Relaxed structures: R-3m RbDyS2(0001) on C2/c Y2SiO5(10-1)

6 cells of RbDyS2(0001) on 1 of Y2SiO5(10-1), with [1-100] along [010]; the film is strained by +3.0% and −4.2% in the plane and +0.6% along its normal. The learned potential PET-MAD placed the film on the substrate, for up to three pairs of terminations. DFT then relaxed up to 6 Å on each side of the interface, with the rest of the substrate held and the rest of the film rigid, and the same atoms of each slab alone.

The interface (18 Dy, 80 O, 18 Rb, 36 S, 16 Si and 32 Y atoms), relaxed in r2SCAN+rVV10:
200
Lattice="6.704 0 0 0 12.4875 0 0 0 57.6" pbc="T T F"
O 2.984 3.178 6.988
O 0.395 9.418 6.962
O 1.784 0.654 7.125
O 1.585 6.897 7.128
Y 1.71 4.808 7.687
Y 1.655 11.051 7.682
Si 2.59 1.858 7.838
Si 0.768 8.102 7.826
O 6.327 4.35 7.917
O 3.739 10.589 7.918
Y 5.967 2.315 8.632
Y 4.083 8.552 8.633
O 3.911 1.316 8.675
O 6.143 7.563 8.653
O 1.522 2.506 8.952
O 1.824 8.751 8.953
O 6.327 0.091 9.32
O 3.731 6.327 9.32
Y 5.83 5.545 9.723
Y 4.233 11.784 9.728
O 1.383 5.298 9.9
O 1.971 11.54 9.896
O 5.968 3.351 10.514
O 4.085 9.591 10.515
Si 2.751 5.924 10.56
Si 0.605 12.168 10.556
Y 1.646 3.095 11.09
Y 1.706 9.342 11.09
O 3.372 4.613 11.295
O 6.68 10.858 11.287
O 0.918 0.916 11.527
O 2.44 7.162 11.526
O 5.743 5.852 12.044
O 4.314 12.095 12.046
O 3.344 2.121 12.331
O 0.009 8.365 12.331
Y 5.062 3.652 12.522
Y 4.994 9.896 12.522
O 0.649 3.321 13.002
O 2.703 9.565 13.002
Si 3.963 0.807 13.074
Si 6.093 7.051 13.074
Y 0.849 1.166 13.745
Y 2.503 7.409 13.745
O 5.29 1.431 13.818
O 4.766 7.675 13.818
O 2.914 0.32 14.22
O 0.438 6.564 14.22
O 2.914 5.276 14.42
O 0.438 11.52 14.42
O 5.29 4.165 14.823
O 4.766 10.408 14.823
Y 0.849 4.43 14.895
Y 2.503 10.674 14.895
O 0.649 2.274 15.638
Si 3.963 4.789 15.566
O 2.703 8.518 15.638
Si 6.093 11.032 15.566
Y 5.062 1.943 16.118
Y 4.994 8.187 16.118
O 3.344 3.474 16.309
O 0.009 9.718 16.309
O 4.334 6.005 16.56
O 5.722 12.249 16.56
O 0.982 4.715 17.147
O 2.37 10.959 17.147
O 3.361 1.002 17.397
O 6.695 7.246 17.397
Y 1.642 2.533 17.589
Y 1.71 8.777 17.589
O 6.055 2.202 18.069
Si 0.611 5.932 18.14
O 4.001 8.446 18.069
Si 2.741 12.175 18.14
Y 5.855 0.046 18.811
Y 4.201 6.29 18.811
O 1.414 0.312 18.884
O 1.938 6.556 18.884
O 6.266 5.444 19.286
O 3.79 11.688 19.286
O 3.79 4.157 19.486
O 6.266 10.4 19.486
O 1.414 3.046 19.889
O 1.938 9.289 19.889
Y 5.855 3.311 19.961
Y 4.201 9.555 19.961
Si 2.741 3.669 20.633
Si 0.611 9.913 20.633
O 6.055 1.155 20.704
O 4.001 7.399 20.704
Y 1.642 0.824 21.184
Y 1.71 7.068 21.184
O 3.35 2.366 21.402
O 6.697 8.601 21.381
O 2.392 4.869 21.667
O 0.94 11.118 21.662
O 5.793 3.62 22.164
O 4.229 9.802 22.198
O 6.702 6.156 22.422
O 3.276 12.355 22.425
Y 5.032 1.331 22.62
Y 5.001 7.665 22.625
O 2.661 7.273 23.148
O 0.695 1.118 23.181
Si 6.131 4.825 23.167
Si 3.911 11.053 23.19
O 5.289 11.698 23.762
O 4.804 5.45 23.931
Y 2.572 5.115 23.959
Y 0.752 11.463 23.985
O 0.492 4.409 24.335
O 2.84 10.56 24.32
O 5.2 2.314 24.579
O 4.736 8.272 24.834
Y 2.485 8.387 24.904
O 0.463 9.379 24.86
Y 0.679 2.209 24.978
O 2.749 3.101 25.24
Si 4.222 2.635 25.849
O 2.863 6.375 25.817
Si 5.92 8.887 25.809
O 0.466 0.236 25.936
Y 4.958 5.99 26.162
O 4.882 3.901 26.622
O 6.437 7.549 26.584
O 4.145 1.26 26.701
O 5.37 10.11 26.695
Y 5.528 12.18 27.22
Rb 1.857 4.468 27.986
Rb 2.153 0.207 28.138
Rb 1.769 8.49 28.208
S 6.145 0.153 29.865
S 6.205 4.419 30.147
S 2.87 2.334 30.195
S 2.888 6.453 30.203
S 6.186 8.518 30.228
S 2.892 10.589 30.209
Dy 3.911 0.225 31.644
Dy 0.574 2.374 31.575
Dy 3.959 4.382 31.639
Dy 0.563 6.448 31.645
Dy 0.569 10.558 31.619
Dy 3.958 8.518 31.687
S 1.61 0.224 33.036
S 5.032 2.261 33.096
S 1.658 4.352 33.125
S 1.658 8.55 33.147
S 5.019 10.664 33.12
S 5.013 6.442 33.171
Rb 6.045 0.211 35.454
Rb 2.693 2.293 35.454
Rb 6.045 4.374 35.454
Rb 2.693 6.455 35.454
Rb 6.045 8.536 35.454
Rb 2.693 10.618 35.454
S 3.831 0.211 37.799
S 0.479 2.293 37.799
S 3.831 4.374 37.799
S 0.479 6.455 37.799
S 3.831 8.537 37.799
S 0.479 10.618 37.799
Dy 1.577 0.211 39.281
Dy 4.929 2.293 39.281
Dy 1.577 4.374 39.281
Dy 4.929 6.455 39.281
Dy 1.577 8.537 39.281
Dy 4.929 10.618 39.281
S 6.025 0.211 40.763
S 2.673 2.292 40.763
S 6.025 4.373 40.763
S 2.673 6.455 40.763
S 6.025 8.536 40.763
S 2.673 10.617 40.763
Rb 3.81 0.211 43.107
Rb 0.458 2.293 43.107
Rb 3.81 4.374 43.107
Rb 0.458 6.455 43.107
Rb 3.81 8.536 43.107
Rb 0.458 10.618 43.107
S 1.499 0.211 45.424
S 4.87 2.292 45.42
S 1.499 4.373 45.424
S 4.87 6.455 45.42
S 1.499 8.536 45.424
S 4.87 10.617 45.42
Dy 5.928 0.206 46.924
Dy 2.61 2.289 46.917
Dy 5.928 4.368 46.924
Dy 2.61 6.451 46.917
Dy 5.928 8.531 46.924
Dy 2.61 10.614 46.917
S 3.679 0.211 48.398
S 0.317 2.29 48.406
S 3.679 4.373 48.398
S 0.317 6.453 48.406
S 3.679 8.536 48.398
S 0.317 10.615 48.406
Rb 1.38 0.207 50.464
Rb 1.38 4.369 50.464
Rb 1.38 8.532 50.464

The strained slab of R-3m RbDyS2(0001) alone (18 Dy, 18 Rb and 36 S atoms), relaxed in r2SCAN+rVV10:
72
Lattice="6.704 0 0 0 12.4875 0 0 0 35.84" pbc="T T F"
Rb 1.683 0.184 6.791
Rb 1.679 4.347 6.791
Rb 1.677 8.511 6.791
S 6.068 0.185 8.793
S 2.734 2.267 8.793
S 6.067 4.348 8.794
S 2.734 6.429 8.793
S 6.067 8.51 8.794
S 2.734 10.591 8.793
Dy 3.822 0.185 10.285
Dy 0.43 2.266 10.272
Dy 3.822 4.348 10.285
Dy 0.43 6.428 10.272
Dy 3.821 8.51 10.285
Dy 0.43 10.591 10.272
S 1.534 0.185 11.758
S 4.873 2.267 11.766
S 1.534 4.348 11.758
S 4.873 6.429 11.766
S 1.534 8.51 11.758
S 4.873 10.592 11.766
Rb 5.919 0.186 14.097
Rb 2.567 2.267 14.097
Rb 5.919 4.348 14.097
Rb 2.567 6.43 14.097
Rb 5.919 8.511 14.097
Rb 2.567 10.592 14.097
S 3.705 0.186 16.442
S 0.353 2.267 16.442
S 3.705 4.348 16.442
S 0.353 6.43 16.442
S 3.705 8.511 16.442
S 0.353 10.592 16.442
Dy 1.451 0.186 17.924
Dy 4.803 2.267 17.924
Dy 1.451 4.348 17.924
Dy 4.803 6.43 17.924
Dy 1.451 8.511 17.924
Dy 4.803 10.592 17.924
S 5.899 0.185 19.406
S 2.547 2.267 19.406
S 5.899 4.348 19.406
S 2.547 6.429 19.406
S 5.899 8.51 19.406
S 2.547 10.592 19.406
Rb 3.684 0.186 21.749
Rb 0.332 2.267 21.749
Rb 3.684 4.348 21.749
Rb 0.332 6.43 21.749
Rb 3.684 8.511 21.749
Rb 0.332 10.592 21.749
S 1.373 0.185 24.067
S 4.745 2.267 24.063
S 1.373 4.348 24.067
S 4.745 6.429 24.063
S 1.373 8.51 24.067
S 4.745 10.592 24.063
Dy 5.803 0.18 25.567
Dy 2.484 2.263 25.559
Dy 5.803 4.343 25.567
Dy 2.484 6.426 25.559
Dy 5.803 8.505 25.567
Dy 2.484 10.588 25.559
S 3.553 0.185 27.04
S 0.191 2.265 27.049
S 3.553 4.348 27.04
S 0.191 6.428 27.049
S 3.553 8.51 27.04
S 0.191 10.59 27.049
Rb 1.254 0.181 29.107
Rb 1.254 4.344 29.107
Rb 1.254 8.506 29.107

The interface (18 Dy, 80 O, 18 Rb, 36 S, 16 Si and 32 Y atoms), relaxed in r2SCAN+rVV10:
200
Lattice="6.704 0 0 0 12.4875 0 0 0 57.6" pbc="T T F"
O 3.948 6.205 6.633
O 6.107 12.444 6.635
O 1.373 5.324 7.072
O 1.976 11.562 7.069
Y 5.903 5.537 7.22
Y 4.15 11.778 7.216
Si 2.784 5.902 7.701
Si 0.568 12.144 7.702
O 6 3.556 7.826
O 4.055 9.799 7.827
Y 1.461 3.179 8.333
Y 1.892 9.421 8.333
O 0.897 0.965 8.64
O 3.217 4.616 8.641
O 2.464 7.208 8.643
O 0.14 10.86 8.648
O 5.678 5.846 9.359
O 4.377 12.091 9.354
O 3.307 2.072 9.474
O 0.044 8.314 9.475
Y 4.96 3.655 9.753
Y 5.098 9.901 9.753
Si 3.933 0.823 10.305
O 0.611 3.321 10.264
Si 6.122 7.066 10.309
O 2.741 9.565 10.264
Y 0.798 1.146 10.931
Y 2.554 7.391 10.932
O 5.234 1.468 11.065
O 4.821 7.712 11.067
O 2.868 0.327 11.425
O 0.482 6.572 11.431
O 2.921 5.271 11.667
O 0.429 11.515 11.666
O 5.29 4.165 12.069
Y 0.849 4.43 12.142
O 4.766 10.408 12.069
Y 2.503 10.674 12.142
Si 3.963 4.789 12.813
Si 6.093 11.032 12.813
O 0.649 2.274 12.884
O 2.703 8.518 12.884
Y 5.062 1.943 13.365
Y 4.994 8.187 13.365
O 3.344 3.474 13.556
O 0.009 9.718 13.556
O 4.334 6.005 13.806
O 5.722 12.249 13.806
O 0.982 4.715 14.394
O 2.37 10.959 14.394
O 3.361 1.002 14.644
O 6.695 7.246 14.644
Y 1.642 2.533 14.835
Y 1.71 8.777 14.835
O 6.055 2.202 15.316
O 4.001 8.446 15.316
Si 0.611 5.932 15.387
Si 2.741 12.175 15.387
Y 5.855 0.046 16.058
O 1.414 0.312 16.131
Y 4.201 6.29 16.058
O 1.938 6.556 16.131
O 6.266 5.444 16.533
O 3.79 11.688 16.533
O 3.79 4.157 16.733
O 6.266 10.4 16.733
O 1.414 3.046 17.136
O 1.938 9.289 17.136
Y 5.855 3.311 17.208
Y 4.201 9.555 17.208
Si 2.741 3.669 17.88
Si 0.611 9.913 17.88
O 6.055 1.155 17.951
O 4.001 7.399 17.951
Y 1.642 0.824 18.431
Y 1.71 7.068 18.431
O 3.361 2.355 18.622
O 6.695 8.599 18.622
O 2.37 4.886 18.873
O 0.982 11.13 18.873
O 5.722 3.596 19.46
O 4.334 9.84 19.46
O 0.009 6.127 19.71
O 3.344 12.37 19.71
Y 5.062 1.414 19.902
Y 4.994 7.658 19.902
O 0.649 1.083 20.382
O 2.703 7.327 20.382
Si 6.093 4.812 20.453
Si 3.963 11.056 20.453
Y 2.523 5.146 21.113
Y 0.829 11.394 21.114
O 4.778 5.421 21.216
O 5.275 11.674 21.218
O 0.456 4.312 21.568
O 2.886 10.552 21.553
O 2.877 3.046 21.929
O 0.467 9.257 21.855
O 4.809 8.161 22.222
O 5.237 1.927 22.251
Y 0.799 2.213 22.323
Y 2.548 8.449 22.285
O 0.619 0.032 22.987
O 2.742 6.255 22.98
Si 6.117 8.78 23
Si 3.942 2.552 23.059
Y 5.024 12.198 23.543
Y 5.046 5.926 23.553
O 6.702 7.506 23.829
O 3.348 1.266 23.859
O 5.755 10.018 23.971
O 4.332 3.753 24.064
O 3.217 11.185 24.44
O 0.13 4.952 24.548
O 2.437 8.595 24.537
O 0.882 2.358 24.618
Y 1.525 0.156 24.888
Y 1.859 6.404 24.879
Si 2.83 9.918 25.397
Si 0.538 3.683 25.506
O 4.013 6.077 25.482
O 6.061 12.297 25.496
O 1.472 10.515 26.123
O 1.913 4.292 26.186
Y 5.983 10.329 26.152
Y 4.093 4.162 26.267
O 4.005 9.607 26.441
O 6.1 3.42 26.612
Rb 0.208 1.286 28.529
Rb 0.43 5.425 28.622
Rb 2.462 9.499 28.67
S 4.677 5.38 30.519
S 4.688 1.235 30.608
S 1.384 3.307 30.628
S 4.757 9.577 30.649
S 1.376 11.647 30.64
S 1.393 7.486 30.702
Dy 2.448 1.236 32.108
Dy 5.772 3.312 32.072
Dy 2.46 5.386 32.122
Dy 5.78 7.483 32.064
Dy 5.79 11.654 32.08
Dy 2.463 9.577 32.224
S 0.165 1.25 33.583
S 3.527 3.32 33.595
S 0.153 5.392 33.562
S 3.54 7.464 33.611
S 0.16 9.56 33.605
S 3.534 11.662 33.621
Rb 4.56 1.239 35.934
Rb 1.208 3.32 35.934
Rb 4.56 5.401 35.934
Rb 1.208 7.482 35.934
Rb 4.56 9.564 35.934
Rb 1.208 11.645 35.934
S 2.346 1.239 38.278
S 5.698 3.32 38.278
S 2.346 5.401 38.278
S 5.698 7.483 38.278
S 2.346 9.564 38.278
S 5.698 11.645 38.278
Dy 0.092 1.239 39.761
Dy 3.444 3.32 39.761
Dy 0.092 5.401 39.761
Dy 3.444 7.483 39.761
Dy 0.092 9.564 39.761
Dy 3.444 11.645 39.761
S 4.54 1.238 41.243
S 1.188 3.32 41.243
S 4.54 5.401 41.243
S 1.188 7.482 41.243
S 4.54 9.563 41.243
S 1.188 11.644 41.243
Rb 2.325 1.239 43.586
Rb 5.677 3.32 43.586
Rb 2.325 5.401 43.586
Rb 5.677 7.482 43.586
Rb 2.325 9.564 43.586
Rb 5.677 11.645 43.586
S 0.014 1.238 45.904
S 3.386 3.32 45.9
S 0.014 5.401 45.904
S 3.386 7.482 45.9
S 0.014 9.563 45.904
S 3.386 11.645 45.9
Dy 4.444 1.233 47.403
Dy 1.125 3.316 47.396
Dy 4.444 5.396 47.403
Dy 1.125 7.479 47.396
Dy 4.444 9.558 47.403
Dy 1.125 11.641 47.396
S 2.194 1.238 48.877
S 5.536 3.318 48.886
S 2.194 5.401 48.877
S 5.536 7.48 48.886
S 2.194 9.563 48.877
S 5.536 11.643 48.886
Rb 6.599 1.234 50.944
Rb 6.599 5.397 50.944
Rb 6.599 9.559 50.944
